Relaxed surfaces of ZrTiSb (I4/mmm)

Miller indices refer to the conventional cell with roughly a = 4.0 Å, c = 15.5 Å. A slab's termination, or an adsorbate's site, needn't be the most stable one. Unless it was free, the lattice is the bulk crystal's, which may come from another functional.

A (001) slab (8 Sb, 8 Ti and 8 Zr atoms), relaxed in r2SCAN:
24
Lattice="4.0181 0 0 0 7.9637 0 0 0 28.2532" pbc="T T F"
Zr 0 3.961 7.942
Zr 0 7.943 7.942
Sb 2.009 1.972 8.111
Sb 2.009 5.954 8.111
Ti 0 1.971 10.233
Ti 2.009 3.965 10.242
Ti 0 5.953 10.233
Ti 2.009 7.947 10.242
Sb 2.009 1.975 12.282
Sb 2.009 5.957 12.282
Zr 0 3.965 13
Zr 0 7.947 13
Zr 2.009 1.981 15.251
Zr 2.009 5.963 15.251
Sb 0 3.971 15.969
Sb 0 7.953 15.969
Ti 0 1.981 18.01
Ti 2.009 3.973 18.018
Ti 0 5.962 18.01
Ti 2.009 7.955 18.018
Sb 0 3.971 20.14
Sb 0 7.952 20.14
Zr 2.009 1.979 20.311
Zr 2.009 5.961 20.311

A (112) slab (16 Sb, 16 Ti and 16 Zr atoms), relaxed in r2SCAN:
48
Lattice="8.2509 0 0 -0.0297 11.3137 0 0 0 24.2297" pbc="T T F"
Sb 0.09 2.92 7.318
Sb 0.075 8.577 7.318
Zr 0.617 0.093 8.015
Zr 0.603 5.749 8.015
Ti 5.979 1.594 8.283
Ti 5.967 4.228 8.288
Ti 5.964 7.251 8.283
Ti 5.952 9.885 8.288
Sb 3.521 0.088 8.415
Sb 3.506 5.745 8.415
Zr 2.785 2.916 8.644
Zr 2.77 8.573 8.644
Sb 7.25 0.092 10.329
Zr 7.95 2.922 10.327
Sb 7.235 5.749 10.329
Zr 7.936 8.579 10.327
Ti 4.812 1.51 10.736
Ti 4.802 4.336 10.743
Ti 4.797 7.167 10.736
Ti 4.787 9.993 10.743
Zr 1.879 0.09 11.019
Zr 1.864 5.747 11.019
Sb 2.429 2.919 11.481
Sb 2.414 8.576 11.481
Sb 6.283 2.923 12.763
Sb 6.268 8.58 12.763
Zr 6.848 0.096 13.226
Zr 6.833 5.753 13.226
Ti 3.909 1.507 13.502
Ti 3.9 4.332 13.507
Ti 3.894 7.163 13.502
Ti 3.885 9.989 13.507
Sb 1.477 0.092 13.916
Zr 0.762 2.919 13.917
Sb 1.462 5.749 13.916
Zr 0.747 8.576 13.917
Zr 5.927 2.927 15.601
Zr 5.912 8.584 15.601
Sb 5.206 0.097 15.829
Sb 5.191 5.754 15.829
Ti 2.744 1.611 15.957
Ti 2.735 4.244 15.961
Ti 2.729 7.268 15.957
Ti 2.72 9.901 15.961
Zr 8.109 0.095 16.23
Zr 8.094 5.752 16.23
Sb 0.371 2.924 16.927
Sb 0.356 8.581 16.927

A (110) slab (16 Sb, 16 Ti and 16 Zr atoms), relaxed in r2SCAN:
48
Lattice="8.2509 0 0 3.8837 10.6262 0 0 0 26.2928" pbc="T T F"
Ti 0.263 0.668 7.759
Ti 2.205 5.981 7.759
Sb 3.003 2.409 8.332
Sb 7.547 3.761 8.333
Sb 4.945 7.722 8.332
Sb 9.489 9.074 8.333
Zr 5.76 1.414 8.78
Zr 4.797 4.777 8.778
Zr 7.702 6.727 8.78
Zr 6.739 10.09 8.778
Ti 1.655 4.47 9.87
Ti 3.597 9.783 9.87
Ti 0.688 1.821 10.009
Ti 2.63 7.134 10.009
Zr 3.717 2.126 11.282
Zr 6.819 4.006 11.284
Zr 5.659 7.439 11.282
Zr 8.761 9.319 11.284
Sb 6.504 1.11 11.483
Sb 4.033 5.022 11.483
Sb 8.446 6.424 11.483
Sb 5.975 10.335 11.483
Ti 1.606 4.33 12.734
Ti 3.548 9.643 12.734
Ti 0.623 1.643 12.899
Ti 2.565 6.956 12.899
Sb 3.062 2.367 14.131
Sb 7.478 3.768 14.132
Sb 5.004 7.68 14.131
Sb 9.42 9.081 14.132
Zr 5.861 1.351 14.34
Zr 4.683 4.789 14.338
Zr 7.803 6.664 14.34
Zr 6.625 10.102 14.338
Ti 1.672 4.502 15.6
Ti 3.614 9.816 15.6
Ti 0.699 1.849 15.788
Ti 2.641 7.162 15.788
Zr 3.814 2.145 16.844
Zr 6.762 4.077 16.847
Zr 5.756 7.459 16.844
Zr 8.704 9.39 16.847
Sb 6.571 1.121 17.301
Sb 3.995 5.075 17.299
Sb 8.513 6.434 17.301
Sb 5.937 10.388 17.299
Ti 1.284 3.451 17.896
Ti 3.226 8.764 17.896

A (114) slab (20 Sb, 20 Ti and 20 Zr atoms), relaxed in r2SCAN with the first 16 atoms held:
60
Lattice="10.0183 0 0 -3.2475 10.8376 0 0 0 25.0986" pbc="T T F"
Zr 4.102 4.242 10.747
Zr 2.479 9.66 10.747
Zr 6.653 2.058 12.068
Zr 5.029 7.477 12.068
Ti -0.028 1.568 12.549
Sb 6.397 4.936 12.49
Ti -1.652 6.987 12.549
Sb 4.773 10.355 12.49
Sb 1.942 3.624 12.605
Ti -0.846 4.255 12.565
Sb 0.318 9.043 12.605
Ti -2.47 9.674 12.565
Zr 3.309 1.078 13.031
Zr 1.685 6.497 13.031
Zr 4.235 4.313 14.352
Zr 2.612 9.732 14.352
Sb 1.318 0.456 7.638
Sb -0.305 5.875 7.638
Zr 0.106 3.046 7.783
Zr -1.517 8.465 7.783
Sb 5.242 4.573 7.885
Sb 3.619 9.992 7.885
Ti 3.203 2.588 8.129
Ti 1.579 8.007 8.129
Ti 2.443 5.092 8.154
Ti 0.819 10.51 8.154
Zr 6.451 1.982 8.654
Zr 4.827 7.401 8.654
Zr 7.493 5.241 9.735
Zr 5.869 10.66 9.735
Ti 1.56 2.049 10.221
Sb 8.775 2.673 10.224
Ti 0.74 4.725 10.239
Ti -0.063 7.468 10.221
Sb 7.151 8.091 10.224
Ti -0.883 10.143 10.239
Sb 4.339 1.363 10.384
Sb 2.715 6.782 10.384
Sb 5.61 1.769 14.705
Sb 3.986 7.188 14.705
Sb 1.165 0.458 14.885
Ti 8.382 1.143 14.86
Ti 7.58 3.812 14.876
Sb -0.459 5.877 14.885
Ti 6.759 6.561 14.86
Ti 5.956 9.23 14.876
Zr 0.875 3.323 15.36
Zr -0.749 8.742 15.36
Zr 3.515 1.127 16.445
Zr 1.892 6.546 16.445
Ti 6.802 0.576 16.95
Ti 5.958 3.392 16.961
Ti 5.178 5.995 16.95
Ti 4.334 8.811 16.961
Sb 3.15 3.97 17.208
Sb 1.527 9.389 17.208
Zr 9.803 0.055 17.318
Zr 8.179 5.473 17.318
Sb 8.698 2.679 17.506
Sb 7.074 8.098 17.506
